Relaxed structures from a DFT study of these cases:
- P in place of one Si atom in the top plane of the Si/Ti-terminated C54-TiSi2(131) surface; axes a < b < c
- P in place of one Si atom 0.5 Å below the Si/Ti-terminated C54-TiSi2(131) surface; axes a < b < c
- P in place of one Si atom 2.8 Å below the Si/Ti-terminated C54-TiSi2(131) surface; axes a < b < c
- P in place of one Si atom 4.6 Å below the Si/Ti-terminated C54-TiSi2(131) surface; axes a < b < c

They can include metastable forms, forms that only their symmetry keeps from distorting, and reference structures, such as a clean host or a free molecule. Many lattices were held, and may come from another functional. Learned potentials proposed many of the starting structures, and made any amorphous part.

A slab (1 P, 39 Si and 20 Ti atoms), relaxed in rev-vdW-DF2 with the first 18 atoms held:
60
Lattice="8.3057 0 0 -4.139 8.8658 0 0 0 23.3" pbc="T T F"
Si -1.577 3.965 5.5
Si 1.216 3.954 5.54
Ti 3.972 3.96 5.52
Ti -2.25 8.393 5.52
Si 0.507 8.398 5.5
Si 3.299 8.387 5.54
Si 0.493 1.588 6.075
Si 3.285 1.577 6.115
Ti 6.042 1.582 6.095
Ti -0.18 6.015 6.095
Si 2.576 6.021 6.075
Si 5.368 6.01 6.115
Ti -0.194 3.316 7.821
Si 2.562 3.321 7.801
Si 5.355 3.31 7.841
Si -0.868 7.743 7.841
Ti 1.889 7.749 7.821
Si 4.646 7.754 7.801
Si 4.607 0.958 8.323
Si -1.614 5.389 8.321
Ti 1.865 0.94 8.367
Si 7.421 0.932 8.388
Si 1.202 5.363 8.38
Ti 3.948 5.374 8.364
Si 1.182 2.659 10.136
Ti 3.947 2.672 10.108
Si 6.704 2.671 10.099
Ti -2.274 7.108 10.096
Si 0.482 7.101 10.091
Si 3.272 7.096 10.13
Si 0.474 0.305 10.686
Si 3.246 0.297 10.68
Ti 6.012 0.297 10.68
Ti -0.211 4.725 10.681
Si 2.545 4.736 10.656
Si 5.337 4.736 10.687
Ti -0.227 2.036 12.448
Si 2.538 2.023 12.398
Si 5.334 2.019 12.444
Si -0.87 6.437 12.426
Ti 1.875 6.454 12.424
Si 4.636 6.488 12.383
Ti 3.921 4.103 12.941
Si 0.478 8.515 12.883
Si -1.659 4.095 12.955
Si 1.212 4.05 13.032
Si 3.291 8.497 13.039
Ti -2.259 8.518 13.073
Ti 3.903 1.319 14.658
Si 1.17 1.442 14.725
Si 6.55 1.436 14.703
Si 3.307 5.819 14.71
Ti -2.268 5.9 14.673
Si 0.383 5.855 14.652
Ti -0.288 3.463 15.222
Si 2.554 3.488 15.242
Ti 1.781 7.867 15.181
Si 4.465 7.949 15.237
Si 5.235 3.527 15.257
P -0.853 7.883 15.29

A slab (1 P, 39 Si and 20 Ti atoms), relaxed in rev-vdW-DF2 with the first 18 atoms held:
60
Lattice="8.3057 0 0 -4.139 8.8658 0 0 0 23.3" pbc="T T F"
Si -1.577 3.965 5.5
Si 1.216 3.954 5.54
Ti 3.972 3.96 5.52
Ti -2.25 8.393 5.52
Si 0.507 8.398 5.5
Si 3.299 8.387 5.54
Si 0.493 1.588 6.075
Si 3.285 1.577 6.115
Ti 6.042 1.582 6.095
Ti -0.18 6.015 6.095
Si 2.576 6.021 6.075
Si 5.368 6.01 6.115
Ti -0.194 3.316 7.821
Si 2.562 3.321 7.801
Si 5.355 3.31 7.841
Si -0.868 7.743 7.841
Ti 1.889 7.749 7.821
Si 4.646 7.754 7.801
Si 4.609 0.955 8.32
Si -1.613 5.389 8.328
Ti 1.863 0.94 8.367
Si 7.423 0.929 8.387
Si 1.198 5.365 8.378
Ti 3.95 5.374 8.361
Si 1.181 2.667 10.128
Ti 3.954 2.672 10.096
Si 6.712 2.664 10.105
Ti -2.276 7.109 10.104
Si 0.485 7.094 10.096
Si 3.27 7.098 10.128
Si 0.464 0.313 10.683
Si 3.261 0.293 10.666
Ti 6.005 0.29 10.678
Ti -0.215 4.731 10.683
Si 2.551 4.74 10.653
Si 5.346 4.732 10.692
Si 2.578 2.051 12.319
Si 5.347 2 12.448
Ti 1.859 6.453 12.425
Si 4.627 6.485 12.38
Ti -0.182 2.004 12.512
Si -0.893 6.438 12.46
Si -1.637 4.064 12.949
Ti 3.939 4.098 12.949
Si 0.441 8.504 12.937
Si 1.23 4.062 13.001
Si 3.259 8.473 13.047
Ti -2.303 8.561 13.003
Ti 3.864 1.371 14.633
Si 6.506 1.393 14.724
Ti -2.308 5.813 14.675
Si 0.355 5.811 14.681
Si 3.308 5.834 14.676
P 1.267 1.37 14.754
Ti -0.211 3.329 15.17
Si 2.547 3.505 15.207
Ti 1.812 7.844 15.232
Si 5.246 3.474 15.274
Si -0.91 7.878 15.267
Si 4.551 7.939 15.264

A slab (1 P, 39 Si and 20 Ti atoms), relaxed in rev-vdW-DF2 with the first 18 atoms held:
60
Lattice="8.3057 0 0 -4.139 8.8658 0 0 0 23.3" pbc="T T F"
Si -1.577 3.965 5.5
Si 1.216 3.954 5.54
Ti 3.972 3.96 5.52
Ti -2.25 8.393 5.52
Si 0.507 8.398 5.5
Si 3.299 8.387 5.54
Si 0.493 1.588 6.075
Si 3.285 1.577 6.115
Ti 6.042 1.582 6.095
Ti -0.18 6.015 6.095
Si 2.576 6.021 6.075
Si 5.368 6.01 6.115
Ti -0.194 3.316 7.821
Si 2.562 3.321 7.801
Si 5.355 3.31 7.841
Si -0.868 7.743 7.841
Ti 1.889 7.749 7.821
Si 4.646 7.754 7.801
Si 4.605 0.958 8.324
Si -1.613 5.391 8.319
Ti 1.863 0.938 8.364
Si 7.427 0.925 8.369
Si 1.202 5.363 8.385
Ti 3.948 5.375 8.368
Si 6.73 2.678 10.045
Si 1.189 2.658 10.126
Ti 3.972 2.659 10.135
Ti -2.275 7.103 10.101
Si 0.49 7.103 10.094
Si 3.258 7.101 10.138
Si 0.456 0.299 10.668
Si 3.244 0.286 10.68
Ti 5.998 0.329 10.716
Ti -0.206 4.721 10.683
Si 2.553 4.728 10.664
Si 5.348 4.734 10.675
Ti -0.24 2.01 12.442
Si 2.483 2.027 12.365
Si -0.892 6.423 12.44
Ti 1.88 6.44 12.445
Si 4.627 6.445 12.379
P 5.365 1.987 12.483
Ti 3.952 4.034 12.939
Si -1.629 4.067 12.935
Si 0.427 8.457 12.933
Ti -2.292 8.515 12.957
Si 1.203 4.045 13.051
Si 3.315 8.461 13.075
Ti 3.956 1.383 14.583
Si 1.243 1.384 14.73
Si 6.584 1.411 14.704
Ti -2.277 5.794 14.657
Si 0.352 5.842 14.674
Si 3.334 5.787 14.722
Ti -0.275 3.419 15.217
Si 2.55 3.46 15.245
Ti 1.811 7.848 15.203
Si -3.687 7.901 15.247
Si 5.228 3.502 15.314
Si -0.981 7.948 15.262

A slab (1 P, 39 Si and 20 Ti atoms), relaxed in rev-vdW-DF2 with the first 18 atoms held:
60
Lattice="8.3057 0 0 -4.139 8.8658 0 0 0 23.3" pbc="T T F"
Si -1.577 3.965 5.5
Si 1.216 3.954 5.54
Ti 3.972 3.96 5.52
Ti -2.25 8.393 5.52
Si 0.507 8.398 5.5
Si 3.299 8.387 5.54
Si 0.493 1.588 6.075
Si 3.285 1.577 6.115
Ti 6.042 1.582 6.095
Ti -0.18 6.015 6.095
Si 2.576 6.021 6.075
Si 5.368 6.01 6.115
Ti -0.194 3.316 7.821
Si 2.562 3.321 7.801
Si 5.355 3.31 7.841
Si -0.868 7.743 7.841
Ti 1.889 7.749 7.821
Si 4.646 7.754 7.801
Si 4.602 0.962 8.33
Si -1.598 5.396 8.27
Ti 1.863 0.941 8.364
Si 7.427 0.923 8.369
Si 1.205 5.363 8.375
Ti 3.969 5.365 8.416
Si 6.724 2.643 10.077
Si 1.177 2.66 10.135
Ti 3.967 2.72 10.121
Ti -2.283 7.057 10.11
Si 0.481 7.094 10.1
Si 3.249 7.108 10.14
Si 0.463 0.298 10.662
Si 3.252 0.3 10.681
Ti 6.003 0.294 10.682
Ti -0.256 4.725 10.674
Si 2.478 4.748 10.661
P 5.349 4.727 10.714
Ti -0.208 2.021 12.445
Si 2.55 2.041 12.391
Si 4.612 6.49 12.409
Si 5.349 1.989 12.477
Si -0.86 6.436 12.479
Ti 1.883 6.453 12.465
Si -1.632 4.061 12.948
Ti 3.942 4.105 12.908
Si 0.441 8.503 12.935
Ti -2.294 8.531 12.952
Si 1.201 4.055 13.051
Si 3.278 8.505 13.054
Ti -2.279 5.803 14.646
Si 1.233 1.382 14.735
Ti 3.942 1.369 14.66
Si 6.575 1.419 14.684
Si 0.357 5.842 14.683
Si 3.335 5.793 14.754
Ti -0.275 3.421 15.229
Si 2.535 3.476 15.232
Ti 1.811 7.852 15.218
Si 4.611 7.899 15.232
Si 5.21 3.515 15.265
Si -0.987 7.934 15.27
